Relaxed structures: Fm-3m Xe(110) on C2/m As2Te3(201)

6 cells of Xe(110) on 3 of As2Te3(201), with [001] along [010]; the film is strained by −0.8% and −1.5% in the plane and +1.5% along its normal. The learned potential PET-MAD placed the film on the substrate, for up to three pairs of terminations. DFT then relaxed up to 6 Å on each side of the interface, with the rest of the substrate held and the rest of the film rigid, and the same atoms of each slab alone.

The interface (As48Te72Xe54), relaxed in r2SCAN+rVV10:
174
Lattice="-12.0649 0 0 -6.0325 -12.8839 0 0 0 56" pbc="T T F"
Te -14.069 -12.171 6.85
Te -10.047 -12.171 6.85
Te -6.025 -12.171 6.85
Te -16.081 -8.785 7.408
Te -12.059 -8.785 7.408
Te -8.037 -8.785 7.408
Te -14.081 -5.152 8.108
Te -10.06 -5.152 8.108
Te -6.038 -5.152 8.108
As -12.053 -1.547 8.153
As -8.032 -1.547 8.153
As -4.01 -1.547 8.153
As -16.088 -11.185 8.693
As -12.067 -11.185 8.693
As -8.045 -11.185 8.693
As -14.078 -8.048 9.289
As -10.057 -8.048 9.289
As -6.035 -8.048 9.289
As -12.061 -4.759 9.89
As -8.04 -4.759 9.89
As -4.018 -4.759 9.89
Te -10.043 -1.137 9.896
Te -6.021 -1.137 9.896
Te -2 -1.137 9.896
Te -14.07 -10.426 10.584
Te -10.048 -10.426 10.584
Te -6.026 -10.426 10.584
Te -12.059 -7.056 11.177
Te -8.038 -7.056 11.177
Te -4.016 -7.056 11.177
Te -10.054 -3.829 12.497
Te -6.032 -3.829 12.497
Te -2.011 -3.829 12.497
Te -12.065 -0.462 13.14
Te -8.043 -0.462 13.14
Te -4.022 -0.462 13.14
As -14.076 -6.161 13.735
As -10.054 -6.161 13.735
As -6.032 -6.161 13.735
Te -16.087 -9.829 13.881
Te -12.065 -9.829 13.881
Te -8.043 -9.829 13.881
As -12.065 -2.903 14.418
As -8.043 -2.903 14.418
As -4.022 -2.903 14.418
As -16.087 -12.614 14.989
As -12.065 -12.614 14.989
As -8.043 -12.614 14.989
Te -12.065 -5.688 15.526
Te -8.043 -5.688 15.526
Te -4.022 -5.688 15.526
As -14.076 -9.356 15.672
As -10.054 -9.356 15.672
As -6.032 -9.356 15.672
Te -10.054 -2.171 16.267
Te -6.032 -2.171 16.267
Te -2.011 -2.171 16.267
Te -14.076 -11.688 16.91
Te -10.054 -11.688 16.91
Te -6.032 -11.688 16.91
Te -12.065 -8.456 18.178
Te -8.043 -8.456 18.178
Te -4.022 -8.456 18.178
Te -14.076 -5.089 18.821
Te -10.054 -5.089 18.821
Te -6.032 -5.089 18.821
As -16.087 -10.788 19.416
As -12.065 -10.788 19.416
As -8.043 -10.788 19.416
Te -12.065 -1.572 19.562
Te -8.043 -1.572 19.562
Te -4.022 -1.572 19.562
As -14.076 -7.53 20.099
As -10.054 -7.53 20.099
As -6.032 -7.53 20.099
As -12.065 -4.357 20.67
As -8.043 -4.357 20.67
As -4.022 -4.357 20.67
Te -14.076 -10.315 21.207
Te -10.054 -10.315 21.207
Te -6.032 -10.315 21.207
As -10.054 -1.099 21.353
As -6.032 -1.099 21.353
As -2.011 -1.099 21.353
Te -12.065 -6.798 21.948
Te -8.043 -6.798 21.948
Te -4.022 -6.798 21.948
Te -10.054 -3.431 22.591
Te -6.032 -3.431 22.591
Te -2.011 -3.431 22.591
Te -12.065 -0.175 23.891
Te -8.046 -0.185 23.891
Te -4.024 -0.183 23.892
Te -16.072 -9.682 24.561
Te -12.066 -9.67 24.569
Te -8.062 -9.687 24.558
Te -6.031 -6.272 25.134
As -12.066 -2.498 25.128
As -8.044 -2.499 25.14
As -4.025 -2.497 25.142
Te -14.058 -6.267 25.176
Te -10.068 -6.269 25.18
As -16.085 -12.114 25.824
As -12.069 -12.112 25.824
As -8.049 -12.118 25.824
As -6.036 -8.97 26.445
As -14.074 -8.98 26.458
As -10.057 -8.983 26.457
As -12.065 -5.751 26.939
As -8.029 -5.736 26.883
As -4.033 -5.741 26.881
Te -10.061 -2.066 26.912
Te -6.036 -2.055 26.924
Te -2.008 -2.068 26.914
Te -14.074 -11.415 27.678
Te -10.062 -11.418 27.674
Te -6.035 -11.401 27.687
Te -12.065 -7.947 28.31
Te -8.018 -7.93 28.257
Te -4.051 -7.933 28.257
Xe -9.515 -5.141 30.928
Xe -2.548 -5.139 30.933
Xe -9.141 -0.941 31.03
Xe -2.947 -0.945 31.021
Xe -14.831 -9.659 31.507
Xe -9.322 -9.675 31.512
Xe -6.035 -7.342 32.971
Xe -6.031 -3.125 33.176
Xe -6.003 -11.639 33.424
Xe -12.065 -2.998 33.514
Xe -12.068 -11.85 33.595
Xe -12.076 -7.339 33.627
Xe -3.119 -5.255 35.578
Xe -8.954 -5.24 35.587
Xe -15.114 -9.538 35.724
Xe -9.024 -9.515 35.699
Xe -9.045 -0.965 35.673
Xe -3.001 -0.963 35.666
Xe -12.063 -11.695 37.842
Xe -6.03 -11.695 37.842
Xe -12.063 -7.401 37.842
Xe -6.03 -7.401 37.842
Xe -12.063 -3.106 37.842
Xe -6.03 -3.106 37.842
Xe -15.079 -9.548 40.038
Xe -9.046 -9.548 40.038
Xe -9.046 -5.253 40.038
Xe -3.014 -5.253 40.038
Xe -9.046 -0.958 40.038
Xe -3.014 -0.958 40.038
Xe -12.063 -11.695 42.234
Xe -6.03 -11.695 42.234
Xe -12.063 -7.401 42.234
Xe -6.03 -7.401 42.234
Xe -12.063 -3.106 42.234
Xe -6.03 -3.106 42.234
Xe -15.1 -9.548 44.491
Xe -9.068 -9.548 44.491
Xe -9.068 -5.253 44.491
Xe -3.035 -5.253 44.491
Xe -9.068 -0.959 44.491
Xe -3.035 -0.959 44.491
Xe -12.088 -11.692 46.7
Xe -6.056 -11.692 46.7
Xe -12.088 -7.397 46.7
Xe -6.056 -7.397 46.7
Xe -12.088 -3.102 46.7
Xe -6.056 -3.102 46.7
Xe -15.079 -9.531 49.005
Xe -9.046 -9.531 49.005
Xe -9.046 -5.236 49.005
Xe -3.014 -5.236 49.005
Xe -9.046 -0.942 49.005
Xe -3.014 -0.942 49.005

The strained slab of Fm-3m Xe(110) alone (Xe54), relaxed in r2SCAN+rVV10:
54
Lattice="-12.0649 0 0 -6.0325 -12.8839 0 0 0 32" pbc="T T F"
Xe -15.079 -9.544 7.041
Xe -9.059 -9.546 7.046
Xe -9.053 -5.256 7.038
Xe -9.045 -0.961 7.048
Xe -3.012 -0.953 7.041
Xe -3.011 -5.256 7.055
Xe -12.068 -11.694 9.334
Xe -6.029 -11.703 9.33
Xe -12.057 -7.41 9.327
Xe -6.022 -7.399 9.343
Xe -12.07 -3.121 9.332
Xe -6.035 -3.094 9.338
Xe -9.037 -5.248 11.544
Xe -3.003 -0.962 11.547
Xe -15.076 -9.553 11.559
Xe -9.044 -9.547 11.56
Xe -3.013 -5.255 11.563
Xe -9.034 -0.957 11.55
Xe -12.049 -11.698 13.799
Xe -6.017 -11.698 13.799
Xe -12.049 -7.403 13.799
Xe -6.017 -7.403 13.799
Xe -12.049 -3.109 13.799
Xe -6.017 -3.109 13.799
Xe -15.065 -9.551 15.995
Xe -9.033 -9.551 15.995
Xe -9.033 -5.256 15.995
Xe -3 -5.256 15.995
Xe -9.033 -0.961 15.995
Xe -3 -0.961 15.995
Xe -12.049 -11.698 18.191
Xe -6.017 -11.698 18.191
Xe -12.049 -7.403 18.191
Xe -6.017 -7.403 18.191
Xe -12.049 -3.109 18.191
Xe -6.017 -3.109 18.191
Xe -15.087 -9.551 20.448
Xe -9.055 -9.551 20.448
Xe -9.055 -5.256 20.448
Xe -3.022 -5.256 20.448
Xe -9.055 -0.962 20.448
Xe -3.022 -0.962 20.448
Xe -12.075 -11.695 22.657
Xe -6.042 -11.695 22.657
Xe -12.075 -7.4 22.657
Xe -6.042 -7.4 22.657
Xe -12.075 -3.105 22.657
Xe -6.042 -3.105 22.657
Xe -15.065 -9.534 24.962
Xe -9.033 -9.534 24.962
Xe -9.033 -5.239 24.962
Xe -3 -5.239 24.962
Xe -9.033 -0.945 24.962
Xe -3 -0.945 24.962
